Relaxed structures: amorphous SiO2/HfO2 with an oxide layer of 50% In and 50% P

Each slab has the added oxide between SiO2 below and HfO2 above. Learned potentials melted, quenched and relaxed it. DFT then relaxed only its middle, for up to 12 steps.

A slab (Hf24In4O112P4Si24), relaxed in r2SCAN:
168
Lattice="10.5 0 0 0 10.5 0 0 0 29" pbc="T T F"
O 7.656 1.917 5.139
O 2.867 2.865 5.104
O 5.545 3.432 5.07
O 0.218 3.483 5.066
O 0.972 0.906 5.202
O 0.403 8.743 5.259
O 8.999 10.304 5.259
O 10.279 6.094 5.376
O 8.203 4.44 5.475
Si 1.363 2.436 5.593
Si 7.058 3.302 5.687
Si 9.795 4.607 5.826
O 2.228 7.192 5.788
Si 0.024 10.211 5.78
Si 4.264 2.882 5.95
Si 7.805 0.562 6.004
Si 0.621 7.326 5.999
O 6.435 10.212 6
O 4.045 9.175 6.249
O 4.459 1.349 6.479
Si 3.308 7.849 6.797
Si 5.028 10.358 6.782
O 4.31 6.599 7.087
O 1.403 2.57 7.214
O 4.238 3.925 7.207
O 6.815 3.069 7.258
O 10.083 4.404 7.437
O 0.079 10.281 7.418
O 8.265 0.832 7.549
O 2.075 5.135 7.619
O 0.199 7.421 7.584
Si 3.682 5.298 7.841
Si 1.043 3.939 8.014
O 2.537 8.238 8.186
O 5.268 10.115 8.361
Si 9.358 0.05 8.47
Si 6.442 3.198 8.784
Si 1.126 7.797 8.908
O 8.731 9.123 8.896
O 6.452 4.772 9.144
O 5.08 2.442 9.248
O 3.882 5.594 9.419
O 1.168 3.502 9.519
O 9.742 1.056 9.692
O 7.558 2.541 9.778
O 7.825 6.792 9.921
O 4.515 8.171 9.934
O 0.695 9.041 9.91
Si 5.314 9.555 9.88
O 1.132 6.538 9.974
Si 8.11 8.361 10.177
Si 6.914 5.583 10.468
O 6.78 9.217 10.497
Si 4.263 6.709 10.562
Si 4.68 1.855 10.713
O 4.728 0.251 10.789
Si 1.828 3.173 10.947
O 3.158 2.264 11.007
O 5.633 6.176 11.228
Si 9.927 1.419 11.255
Si 7.356 2.907 11.342
O 9.152 8.366 11.412
O 7.608 4.506 11.499
Si 1.666 6.087 11.489
Si 0.139 9.091 11.475
O 2.21 4.558 11.585
O 3.1 6.856 11.65
O 0.583 2.438 11.653
O 5.831 2.475 11.754
O 10.215 0.065 12.007
O 8.589 2.083 12.077
O 1.194 8.573 12.519
O 0.566 6.113 12.647
O 6.59 10.169 13.58
O 6.077 7.095 13.834
Hf 0.57 7.477 14.116
In 7.613 8.433 14.189
O 9.524 8.661 14.327
In 9.078 2.124 14.43
O 0.619 1.944 14.489
O 7.056 1.951 14.617
P 6.342 0.538 14.805
O 4.912 1.042 15.008
O 6.023 4.84 15.022
O 9.876 6.107 15.249
P 5.949 6.375 15.19
O 2.073 7.3 15.339
Hf 5.093 3.068 15.524
O 9.104 3.767 15.713
O 1.648 0.006 15.793
P 0.604 1.1 15.801
O 3.311 3.541 15.81
O 9.625 0.626 15.911
O 7.245 6.92 15.926
O 4.742 6.765 15.993
O 6.927 10.284 16.014
P 9.95 4.944 16.19
O 0.86 4.726 16.701
O 0.868 2.013 17.049
Hf 2.964 7.244 17.032
O 5.82 2.864 17.308
O 4.04 8.946 17.531
Hf 2.386 3.494 17.635
O 9.159 5.293 17.57
O 9.185 8.696 17.654
O 3.417 1.738 17.83
O 1.53 8.432 17.841
In 2.447 10.381 17.757
O 3.3 5.367 17.884
Hf 7.912 7.105 17.913
O 8.425 1.859 17.995
Hf 7.9 10.385 17.965
Hf 7.506 3.656 18.309
O 6.542 5.575 18.286
O 6.74 8.521 18.482
O 6.147 0.356 18.891
O 0.902 0.063 19.168
In 10.25 1.793 19.226
Hf 4.866 1.856 19.249
O 0.954 3.579 19.166
Hf 0.047 8.689 19.233
Hf 4.81 5.218 19.301
Hf 4.982 9.013 19.276
Hf 10.419 5.283 19.418
O 0.968 6.862 19.615
O 6.165 3.451 19.715
O 3.612 3.561 19.666
O 8.883 6.916 19.694
O 4.199 7.114 19.666
O 8.894 10.358 19.724
O 3.745 0.068 19.794
O 8.887 3.738 19.783
O 4.848 1.788 21.403
O 10.1 1.789 21.405
O 4.851 5.29 21.406
O 10.101 5.289 21.406
O 4.851 8.788 21.406
O 10.101 8.788 21.405
O 2.322 1.786 21.6
O 7.572 1.786 21.599
O 2.321 5.285 21.601
O 7.573 5.285 21.601
O 2.323 8.784 21.601
O 7.572 8.785 21.601
Hf 3.435 0.035 21.888
Hf 8.686 0.036 21.888
Hf 3.436 3.535 21.889
Hf 8.687 3.535 21.889
Hf 3.437 7.035 21.89
Hf 8.686 7.036 21.889
Hf 0.85 1.784 22.989
Hf 6.099 1.784 22.989
Hf 0.85 5.284 22.991
Hf 6.101 5.284 22.99
Hf 0.851 8.782 22.99
Hf 6.1 8.783 22.989
O 1.996 0.034 23.411
O 4.804 0.039 23.362
O 7.246 0.034 23.412
O 10.054 0.038 23.362
O 1.996 3.534 23.414
O 4.805 3.538 23.361
O 7.246 3.534 23.413
O 10.054 3.538 23.363
O 1.995 7.032 23.413
O 4.803 7.038 23.364
O 7.245 7.033 23.413
O 10.054 7.039 23.365

A slab (Hf24In4O112P4Si24), relaxed in r2SCAN:
168
Lattice="10.5 0 0 0 10.5 0 0 0 30" pbc="T T F"
O 1.528 5.65 5.474
O 10.086 7.745 5.574
O 4.692 8.739 5.615
O 2.846 0.21 5.723
O 0.362 1.265 5.749
O 2.357 2.89 5.676
O 7.409 8.107 5.662
O 3.949 4.829 6.099
O 2.122 8.178 6.094
O 8.904 10.155 6.143
Si 1.901 1.433 6.237
Si 2.369 4.428 6.229
Si 0.961 7.053 6.156
Si 8.849 8.543 6.295
Si 3.306 9.261 6.322
O 8.444 2.309 6.375
O 6.804 4.389 6.388
Si 5.981 8.136 6.425
Si 9.491 1.085 6.595
Si 5.364 5.053 6.869
O 5.612 6.641 6.909
Si 8.04 3.655 7.198
O 9.398 4.539 7.45
O 1.598 4.3 7.685
O 0.579 6.617 7.673
O 6.166 9.104 7.733
O 1.927 1.31 7.87
O 8.875 8.168 7.869
O 3.611 9.394 7.921
O 9.86 1.13 8.182
Si 0.256 5.11 8.188
O 5.057 4.369 8.3
O 7.438 3.297 8.675
Si 4.966 9.235 8.812
Si 0.757 1.27 8.987
Si 6.11 3.825 9.385
Si 8.859 8.203 9.498
O 4.828 7.876 9.714
O 0.078 5.21 9.777
O 0.738 2.603 9.901
O 5.125 10.458 9.853
O 0.998 0.088 10.044
O 10.384 8.124 10.013
O 8.187 9.533 10.131
O 5.409 2.66 10.225
O 7.974 7.022 10.203
O 6.478 4.986 10.406
O 2.429 7.944 10.74
O 2.973 3.225 11.094
Si 3.985 7.811 11.108
Si 7.508 5.881 11.251
Si 0.907 8.006 11.265
Si 1.429 2.845 11.354
Si 10.397 5.275 11.392
Si 4.437 2.732 11.486
Si 5.236 10.472 11.485
Si 0.514 0.258 11.604
O 9.455 0.725 11.65
O 8.832 5.12 11.75
Si 8.239 10.123 11.656
O 4.149 6.379 11.843
O 6.766 0.256 11.909
O 0.506 6.633 12.007
O 4.553 9.081 11.988
O 4.42 1.247 12.129
O 0.677 4.049 12.075
O 1.36 1.486 12.238
O 0.815 9.311 12.238
O 4.967 3.829 12.595
O 6.596 6.121 12.597
Si 5.097 5.52 12.82
O 8.631 9.125 12.848
O 4.49 5.391 14.309
O 6.47 9.005 14.333
In 8.402 9.706 14.789
Hf 4.344 3.357 14.881
O 4.209 7.958 14.875
O 6.443 2.864 15.002
O 2.465 3.587 15.265
O 1.04 7.597 15.295
P 5.314 8.907 15.267
O 4.824 10.412 15.446
O 7.982 1.015 15.686
O 6.525 6.066 15.753
P 7.488 2.421 16.054
Hf 4.688 6.328 16.216
O 3.7 1.831 16.287
O 8.734 3.325 16.26
O 9.012 8.618 16.382
O 10.192 5.799 16.539
In 8.25 6.638 16.503
P 1.019 6.709 16.455
O 4.604 4.229 16.621
O 2.335 5.844 16.618
P 3.959 0.414 16.679
O 5.696 8.44 16.683
O 2.765 10.024 16.822
Hf 2.376 3.708 17.302
O 6.754 2.478 17.428
O 0.917 2.454 17.816
O 0.979 7.484 17.873
O 4.789 0.376 17.987
Hf 9.634 3.905 18.101
O 4.779 5.93 18.238
O 0.446 10.112 18.239
O 7.756 4.978 18.251
O 7.563 7.654 18.287
O 7.605 10.251 18.367
Hf 5.747 4.012 18.508
O 0.902 4.792 18.479
Hf 9.247 9.104 18.47
O 4.046 8.401 18.648
Hf 2.163 9.142 18.643
Hf 5.999 9.016 18.732
O 3.759 3.032 18.785
O 9.266 2.484 19.382
In 0.489 1.25 19.621
In 7.678 1.246 19.833
Hf 0.758 6.296 19.848
O 9.563 7.598 19.772
Hf 4.35 1.395 19.871
O 6.013 2.522 19.9
Hf 7.719 6.359 19.866
O 2.51 0.27 19.976
Hf 4.088 6.761 19.95
O 2.176 7.821 20.147
O 5.997 7.681 20.224
O 5.99 5.122 20.288
O 9.473 5.135 20.253
O 2.58 5.333 20.35
O 5.775 10.419 20.297
O 9.399 10.388 20.29
O 0.702 1.117 21.957
O 4.203 1.116 21.959
O 7.705 1.119 21.958
O 0.705 6.365 21.956
O 4.204 6.366 21.954
O 7.704 6.368 21.956
O 0.708 3.84 22.152
O 4.206 3.839 22.153
O 7.706 3.841 22.152
O 0.71 9.091 22.154
O 4.206 9.089 22.154
O 7.706 9.091 22.153
Hf 2.457 4.954 22.44
Hf 5.956 4.955 22.44
Hf 9.457 4.955 22.439
Hf 2.459 10.205 22.444
Hf 5.956 10.205 22.443
Hf 9.458 10.204 22.441
Hf 0.707 2.368 23.541
Hf 4.207 2.369 23.543
Hf 7.707 2.369 23.541
Hf 0.707 7.618 23.54
Hf 4.206 7.617 23.541
Hf 7.705 7.619 23.54
O 2.454 1.077 23.913
O 5.956 1.076 23.913
O 9.457 1.072 23.913
O 2.458 6.326 23.91
O 5.955 6.325 23.91
O 9.455 6.323 23.911
O 2.457 3.517 23.97
O 5.957 3.517 23.967
O 9.457 3.514 23.964
O 2.457 8.766 23.972
O 5.956 8.766 23.969
O 9.457 8.763 23.964

A slab (Hf24In4O112P4Si24), relaxed in r2SCAN:
168
Lattice="10.5 0 0 0 10.5 0 0 0 30" pbc="T T F"
O 2.196 9.582 5.377
O 3.457 1.497 5.516
O 4.907 9.695 5.535
O 2.229 6.995 5.662
O 3.56 4.339 5.759
O 10.252 8.343 5.892
Si 3.481 10.419 5.947
Si 1.383 8.343 6.095
O 7.583 8.795 6.147
Si 3.714 2.834 6.446
Si 2.72 5.62 6.425
Si 6.082 9.27 6.612
O 9.355 0.16 6.732
O 10.402 2.577 6.656
O 1.267 4.969 6.746
Si 9.071 9.065 6.803
O 5.261 2.635 6.966
O 6.335 0.138 7.427
Si 0.986 3.529 7.42
Si 9.438 1.567 7.512
O 2.467 2.821 7.543
O 5.471 8.047 7.475
O 3.37 10.364 7.587
O 7.912 2.169 7.665
O 3.667 6.087 7.672
O 1.453 8.596 7.701
Si 6.341 1.71 7.782
O 9.073 8.654 8.391
Si 4.519 7.212 8.484
Si 2.511 9.425 8.605
O 0.241 3.894 8.793
O 10.253 1.353 8.906
O 9.43 6.233 9.132
O 3.45 8.221 9.195
O 5.873 1.974 9.274
O 5.426 6.688 9.718
Si 9.132 7.804 9.72
O 1.704 10.297 9.706
Si 0.093 5.176 9.772
Si 0.114 0.061 10.056
O 1.766 5.335 10.095
O 3.762 3.298 10.365
O 10.137 8.939 10.406
O 7.747 7.703 10.521
Si 4.986 2.235 10.551
O 4.386 0.785 10.968
Si 2.598 4.235 11.014
Si 6.226 7.374 10.987
O 10.004 4.99 11.27
O 5.555 8.84 11.364
O 10.161 0.71 11.475
O 6.139 2.723 11.619
O 1.446 3.372 11.795
Si 4.881 10.145 12.005
O 3.426 5.076 12.178
O 6.215 6.39 12.233
Si 0.242 4.256 12.529
O 2.503 7.417 12.871
O 0.946 9.599 12.95
O 3.618 9.781 12.928
O 5.944 0.474 12.968
Si 10.051 10.464 12.961
Si 6.462 2.056 13.071
O 9.53 3.56 13.299
O 8.697 9.654 13.258
Si 2.611 5.891 13.377
Si 2.323 8.937 13.36
In 5.491 5.099 13.539
O 1.12 5.284 13.47
O 7.858 1.893 13.812
O 5.496 3.034 13.972
O 10.206 1.073 14.149
Si 9.392 2.449 14.54
O 3.705 5.707 14.594
O 2.757 2.58 14.833
In 7.363 9.968 14.769
O 2.418 8.884 15.01
O 0.04 7.87 15.101
O 0.319 3.213 15.236
O 6.607 5.466 15.297
O 6.712 7.995 15.267
In 4.579 1.808 15.474
O 5.787 0.279 15.768
P 1.69 3.073 15.835
P 1.176 8.417 15.831
O 8.672 2.471 16.101
P 6.714 6.755 16.109
O 2.023 4.45 16.434
O 0.786 9.905 16.473
O 8.705 9.859 16.568
In 3.937 5.087 16.748
O 1.656 2.04 16.972
O 4.893 3.186 16.983
O 1.717 7.621 16.994
O 5.408 6.712 17.056
O 7.886 6.695 17.122
P 9.982 10.07 17.283
Hf 8.489 2.438 18.024
O 10.041 0.848 18.133
O 6.903 1.157 18.541
O 10.166 9 18.462
O 6.997 3.718 18.58
O 3.357 6.272 18.591
O 3.464 1.157 18.728
O 10.266 3.401 18.742
O 3.293 3.654 18.848
O 10.391 6.433 18.841
Hf 8.622 7.506 18.834
O 6.819 8.629 18.8
O 3.375 8.831 18.792
Hf 5.168 2.312 18.871
Hf 1.711 2.364 18.946
Hf 1.672 7.436 19.037
Hf 5.008 7.656 18.973
O 5.303 6.034 20.15
O 8.32 6.074 20.118
O 1.472 0.798 20.224
Hf 10.316 4.823 20.21
Hf 3.389 10.244 20.212
Hf 6.915 10.242 20.167
Hf 6.92 4.686 20.315
Hf 3.409 4.966 20.283
Hf 10.239 10.222 20.335
O 5.197 0.782 20.414
O 8.632 0.801 20.42
O 1.685 6.012 20.496
O 5.149 3.485 20.65
O 8.707 8.727 20.623
O 1.498 8.765 20.626
O 1.54 3.54 20.702
O 5.056 8.779 20.711
O 8.634 3.636 20.793
O 3.35 9.928 22.349
O 10.354 9.929 22.349
O 3.353 4.679 22.369
O 6.856 4.681 22.367
O 10.354 4.681 22.367
O 6.853 9.928 22.351
O 3.358 2.155 22.558
O 6.857 2.157 22.559
O 10.355 2.158 22.558
O 3.355 7.403 22.552
O 6.855 7.402 22.551
O 10.354 7.402 22.55
Hf 1.605 8.52 22.834
Hf 5.106 8.519 22.834
Hf 8.605 8.518 22.834
Hf 1.607 3.271 22.854
Hf 5.106 3.271 22.854
Hf 8.606 3.273 22.854
Hf 3.356 0.681 23.937
Hf 6.857 0.683 23.938
Hf 10.356 0.683 23.937
Hf 3.355 5.94 23.948
Hf 6.854 5.939 23.948
Hf 10.355 5.939 23.947
O 1.603 4.647 24.322
O 5.105 4.647 24.322
O 8.604 4.647 24.323
O 1.606 9.894 24.302
O 5.104 9.894 24.301
O 8.608 9.892 24.302
O 1.607 1.833 24.373
O 5.108 1.832 24.376
O 8.606 1.831 24.375
O 1.604 7.089 24.367
O 5.105 7.089 24.369
O 8.604 7.088 24.369

A slab (Hf24In4O112P4Si24), relaxed in r2SCAN:
168
Lattice="10.5 0 0 0 10.5 0 0 0 30" pbc="T T F"
O 2.8 1.732 5.362
O 3.78 4.45 5.455
O 2.109 9.531 5.594
O 5.702 6.305 5.71
O 2.849 6.98 5.787
Si 3.501 2.99 6.144
Si 4.111 5.93 6.106
O 8.087 7.658 6.18
Si 2.239 0.499 6.292
Si 1.842 8.138 6.436
O 0.204 7.961 6.492
O 4.866 2.257 6.634
O 8.111 5.045 6.583
Si 7.133 6.383 6.582
O 0.777 1.049 6.719
O 9.102 10.183 6.697
Si 9.228 8.556 6.95
O 8.94 2.442 7.007
Si 9.775 1.052 7.307
O 2.535 3.349 7.409
O 3.264 0.193 7.574
Si 8.142 3.76 7.608
O 4.159 5.885 7.73
O 6.579 3.515 7.886
O 2.259 8.384 8.005
Si 5.511 2.351 8.108
O 6.653 6.576 8.124
O 4.837 8.443 8.138
O 8.918 8.432 8.54
Si 3.508 9.333 8.468
Si 5.133 6.892 8.573
O 6.283 1.079 8.754
O 9.939 0.973 8.926
Si 2.794 3.078 8.978
O 8.663 4.085 9.119
O 4.367 2.756 9.177
O 1.796 1.986 9.546
O 2.779 4.447 9.943
O 3.523 9.747 10.01
Si 0.336 1.598 10.125
Si 8.403 8.612 10.056
O 4.855 6.464 10.194
Si 6.821 0.868 10.271
O 7.801 10.096 10.309
O 7.138 7.629 10.403
Si 8.63 3.459 10.627
O 7.564 2.214 10.699
O 10.153 2.899 10.774
O 9.628 8.267 11.016
Si 3.761 5.064 11.078
O 0.532 0.477 11.25
O 5.495 0.651 11.182
Si 5.885 7.295 11.338
Si 4.365 10.025 11.374
O 4.869 4.168 11.743
O 8.197 4.493 11.745
O 5.125 8.648 11.743
O 2.957 6.07 12.027
O 3.324 10.373 12.53
Si 9.872 8.018 12.62
O 6.086 6.52 12.693
Si 0.038 0.449 12.792
O 0.679 7.078 12.762
O 9.166 1.303 12.89
In 6.581 4.381 12.95
Si 1.938 6.25 13.306
O 8.555 7.497 13.313
O 10.323 9.439 13.254
O 1.259 1.002 13.722
O 7.058 10.341 13.759
Si 2.699 0.314 13.944
O 1.535 4.841 13.908
Si 7.986 1.1 14.008
In 6.833 8.332 14.037
O 7.189 2.503 14.289
O 2.753 7.118 14.461
O 3.708 1.415 14.566
O 4.822 8.526 14.738
O 6.72 5.014 14.934
O 2.563 9.539 14.964
O 9.015 0.747 15.305
P 3.445 8.259 15.271
O 4.678 3.368 15.733
In 0.969 4.386 15.773
O 7.248 7.386 15.827
P 3.646 2.259 15.894
O 9.822 3.07 15.986
O 2.242 2.787 16.053
P 6.614 6.05 16.092
In 6.635 3.256 16.367
P 9.436 1.685 16.454
O 5.148 6.125 16.509
O 3.34 7.97 16.767
O 4.051 1.301 17.007
O 0.623 5.923 16.98
O 8.016 1.857 17.174
O 7.423 5.291 17.184
O 10.459 0.974 17.318
Hf 4.282 6.759 18.306
O 5.915 2.743 18.572
O 6.126 7.861 18.629
O 2.379 2.701 18.815
O 9.253 7.67 18.811
O 2.563 5.705 18.896
Hf 0.436 6.331 18.859
O 2.413 0.099 18.953
O 5.85 0.163 18.98
O 9.324 5.065 18.976
O 5.68 5.457 19.042
Hf 4.107 1.361 19.075
Hf 0.832 1.452 19.23
Hf 7.46 1.481 19.217
Hf 7.593 6.428 19.167
O 9.392 2.114 19.291
O 3.963 8.1 19.878
O 0.849 8.023 20.1
Hf 5.861 9.089 20.229
Hf 2.459 4.136 20.348
Hf 5.753 4.011 20.407
Hf 2.403 9.258 20.419
O 4.162 2.74 20.547
Hf 9.401 3.772 20.486
Hf 9.361 8.898 20.455
O 7.907 10.41 20.52
O 0.761 2.828 20.715
O 7.45 2.761 20.705
O 7.589 7.911 20.717
O 0.495 10.492 20.744
O 0.642 5.303 20.773
O 7.606 5.255 20.851
O 4.153 10.483 20.866
O 4.109 5.224 20.985
O 2.384 4.107 22.507
O 5.884 4.106 22.509
O 9.383 4.108 22.51
O 2.384 9.355 22.508
O 5.883 9.356 22.508
O 9.382 9.357 22.507
O 2.384 1.383 22.703
O 5.884 1.384 22.705
O 9.383 1.384 22.704
O 2.384 6.634 22.705
O 5.885 6.633 22.705
O 9.385 6.635 22.701
Hf 0.633 0.271 22.989
Hf 4.134 0.271 22.992
Hf 7.633 0.272 22.992
Hf 0.633 5.521 22.992
Hf 4.134 5.521 22.992
Hf 7.634 5.521 22.992
Hf 2.384 2.857 24.091
Hf 5.884 2.858 24.093
Hf 9.384 2.857 24.093
Hf 2.384 8.107 24.092
Hf 5.885 8.106 24.092
Hf 9.384 8.106 24.09
O 0.633 1.71 24.515
O 4.134 1.711 24.516
O 7.634 1.712 24.517
O 0.637 4.151 24.465
O 4.13 4.152 24.465
O 7.63 4.153 24.467
O 0.633 6.961 24.517
O 4.135 6.961 24.517
O 7.636 6.96 24.517
O 0.632 9.402 24.463
O 4.133 9.401 24.465
O 7.632 9.401 24.465

A slab (Hf24In4O112P4Si24), relaxed in r2SCAN:
168
Lattice="10.5 0 0 0 10.5 0 0 0 30" pbc="T T F"
O 2.996 5.014 5.198
O 5.246 6.572 5.538
O 5.366 3.873 5.599
Si 4.455 5.193 5.901
O 7.318 8.254 6.133
O 0.257 4.085 6.162
O 7.016 1.911 6.337
Si 1.819 4.564 6.265
O 10.146 8.079 6.487
Si 5.887 7.631 6.623
O 3.101 0.407 6.719
O 2.465 3.141 6.786
Si 5.922 2.995 6.859
O 1.563 6.036 6.929
O 4.772 8.794 6.876
Si 8.675 8.676 6.971
O 8.685 10.321 7.02
O 2.119 8.527 7.305
Si 8.118 1.306 7.371
Si 0.922 7.451 7.368
Si 3.167 1.871 7.467
O 9.255 2.443 7.482
Si 3.418 9.474 7.452
O 4.739 2.2 7.615
Si 10.026 3.853 7.616
O 4.248 5.209 7.559
O 6.521 4.073 7.95
O 9.201 5.213 8.016
O 6.17 6.789 7.997
O 8.483 7.932 8.396
Si 5.619 5.339 8.469
O 7.323 1.287 8.786
O 0.644 3.569 8.769
O 2.486 1.594 8.922
Si 9.276 6.598 8.915
O 0.328 7.123 8.861
O 3.622 9.763 9.055
Si 2.708 0.28 9.911
O 5.297 5.521 9.985
O 8.977 10.276 10.06
Si 7.61 0.717 10.286
O 1.281 10.021 10.287
Si 0.535 3.281 10.354
O 8.773 6.332 10.447
O 0.23 1.74 10.558
O 6.169 0.248 10.844
Si 10.392 0.197 10.779
O 9.714 4.017 10.904
O 1.877 3.675 11.149
O 3.553 0.595 11.252
O 8.121 1.689 11.501
O 7.092 4.546 11.533
Si 8.633 5.046 11.468
Si 5.62 5.248 11.532
O 4.44 4.198 11.883
Si 4.981 0.234 11.97
Si 2.904 4.05 12.337
O 10.02 0.06 12.382
O 5.554 6.603 12.384
O 7.566 8.359 12.429
O 5.012 9.228 12.549
Si 8.943 1.237 12.832
O 2.402 5.529 12.861
O 9.027 5.44 12.995
Si 6.056 8.047 13.019
O 5.096 1.351 13.174
In 9.222 7.567 13.217
O 9.699 2.518 13.448
O 2.96 2.926 13.506
O 0.744 7.28 13.484
O 7.93 0.652 13.945
P 1.588 6.138 14.049
Si 4.404 2.454 14.158
O 5.257 3.743 14.571
O 0.743 4.974 14.605
O 5.984 7.905 14.62
Hf 9.579 3.904 14.793
O 2.554 6.604 15.116
O 8.771 7.942 15.22
Si 7.755 1.213 15.47
O 7.769 2.856 15.51
O 3.976 1.607 15.589
O 8.431 5.423 15.614
O 9.246 0.797 16.113
O 6.662 0.33 16.233
In 6.405 4.601 16.15
In 6.804 8.759 16.227
P 8.898 6.799 16.282
O 10.337 3.003 16.49
O 2.796 3.451 16.8
In 3.17 5.545 16.793
O 5.153 6.215 16.802
O 10.31 6.748 16.775
P 3.874 2.402 16.925
P 10.116 1.633 17.099
O 5.249 3.073 17.154
O 7.766 7.046 17.237
O 0.885 0.826 17.366
O 3.734 1.504 18.212
O 1.931 5.797 18.359
O 6.624 8.826 18.378
O 9.389 1.551 18.469
O 6.88 4.843 18.464
O 1.477 8.614 18.684
O 4.258 8.566 18.739
O 9.454 8.626 18.721
O 9.662 5.188 18.788
Hf 5.467 6.826 18.849
O 6.543 1.613 18.915
O 4.315 5.044 18.934
Hf 0.236 6.834 18.928
Hf 0.247 10.155 18.999
Hf 5.556 10.354 19.119
Hf 5.653 3.437 19.223
O 1.779 3.363 20.079
Hf 8.316 5.046 20.147
Hf 2.719 5.152 20.201
O 6.965 6.841 20.169
Hf 8.09 8.549 20.198
Hf 2.849 8.554 20.191
O 1.706 0.039 20.292
Hf 8.185 1.712 20.284
Hf 2.787 1.75 20.305
O 6.946 10.23 20.516
O 7.007 3.421 20.634
O 1.624 6.853 20.563
O 4.209 6.888 20.626
O 4.214 10.438 20.622
O 9.488 10.433 20.627
O 4.277 3.167 20.701
O 9.432 3.266 20.718
O 9.452 6.908 20.687
O 3.066 1.619 22.341
O 8.317 1.619 22.331
O 3.067 5.098 22.34
O 8.318 5.096 22.332
O 3.08 8.607 22.337
O 8.331 8.607 22.327
O 0.347 1.61 22.537
O 5.595 1.609 22.536
O 0.347 5.103 22.538
O 5.596 5.103 22.536
O 0.358 8.606 22.528
O 5.606 8.607 22.524
Hf 4.479 3.357 22.827
Hf 9.731 3.355 22.821
Hf 4.491 6.855 22.818
Hf 9.743 6.854 22.814
Hf 4.49 10.357 22.82
Hf 9.743 10.356 22.812
Hf 1.821 1.607 23.928
Hf 7.074 1.608 23.919
Hf 1.822 5.102 23.927
Hf 7.074 5.102 23.92
Hf 1.829 8.605 23.921
Hf 7.08 8.606 23.912
O 3.117 3.358 24.309
O 5.926 3.357 24.349
O 8.367 3.357 24.3
O 0.684 6.859 24.345
O 3.125 6.855 24.291
O 5.935 6.86 24.341
O 8.375 6.855 24.282
O 0.683 10.353 24.343
O 3.125 10.358 24.292
O 5.936 10.354 24.342
O 8.376 10.359 24.281
O 0.673 3.355 24.35
